Relaxed crystal structures

Li4Mn(BO3)2 (Pnnm), relaxed in HSE06:
{"group": "Pnnm", "cell": {"a": 7.885, "b": 9.224, "c": 3.318}, "sites": [["Li", "4g", 0.1691, 0.4455, 0], ["Li", "4g", 0.4932, 0.7988, 0], ["Mn", "2a", 0, 0, 0], ["B", "4g", 0.2338, 0.7027, 0], ["O", "4g", 0.0789, 0.6385, 0], ["O", "4g", 0.2517, 0.8511, 0], ["O", "4g", 0.3793, 0.6154, 0]]}

NiMnP2O7 (C2), relaxed in HSE06:
{"group": "C2", "cell": {"a": 6.538, "b": 8.394, "c": 4.509, "beta": 102.84}, "sites": [["Ni", "2a", 0, 0, 0], ["Mn", "2a", 0, 0.3769, 0], ["P", "4c", 0.2151, 0.6759, 0.4085], ["O", "2b", 0, 0.6361, 0.5], ["O", "4c", 0.1262, 0.1831, 0.2885], ["O", "4c", 0.2024, 0.8311, 0.2361], ["O", "4c", 0.2434, 0.532, 0.214]]}

MnBO3 (C2/c), relaxed in HSE06:
{"group": "C2/c", "cell": {"a": 8.244, "b": 4.512, "c": 5.873, "beta": 123.68}, "sites": [["Mn", "4c", 0.25, 0.25, 0], ["B", "4e", 0, 0.2342, 0.25], ["O", "4e", 0, 0.5415, 0.25], ["O", "8f", 0.1511, 0.0851, 0.2684]]}

MnSn(PO4)2 (P21/m), relaxed in HSE06:
{"group": "P2_1/m", "cell": {"a": 4.987, "b": 6.014, "c": 10.097, "beta": 90.88}, "sites": [["Mn", "2e", 0.0606, 0.25, 0.2233], ["Sn", "2e", 0.4467, 0.25, 0.7182], ["P", "2e", 0.5942, 0.25, 0.4092], ["P", "2e", 0.8814, 0.25, 0.8997], ["O", "2e", 0.1781, 0.25, 0.8624], ["O", "2e", 0.2969, 0.25, 0.3917], ["O", "2e", 0.6758, 0.25, 0.5568], ["O", "2e", 0.855, 0.25, 0.0462], ["O", "4f", 0.2723, 0.5547, 0.1716], ["O", "4f", 0.2684, 0.5475, 0.6599]]}

Li2Mn(CO3)2 (Fdd2), relaxed in HSE06:
{"group": "Fdd2", "cell": {"a": 11.708, "b": 16.406, "c": 5.342}, "sites": [["Li", "16b", 0.0281, 0.1629, 0], ["Mn", "8a", 0, 0, 0.5426], ["C", "16b", 0.0499, 0.3461, 0.9724], ["O", "16b", 0.0179, 0.3948, 0.7989], ["O", "16b", 0.053, 0.3744, 0.197], ["O", "16b", 0.0803, 0.2733, 0.9221]]}

MnCr2O4 (Fd-3m), relaxed in HSE06:
{"group": "Fd-3m", "origin": 2, "cell": {"a": 8.422}, "sites": [["Mn", "8a", 0.125, 0.125, 0.125], ["Cr", "16d", 0.5, 0.5, 0.5], ["O", "32e", 0.2642, 0.2642, 0.2642]]}
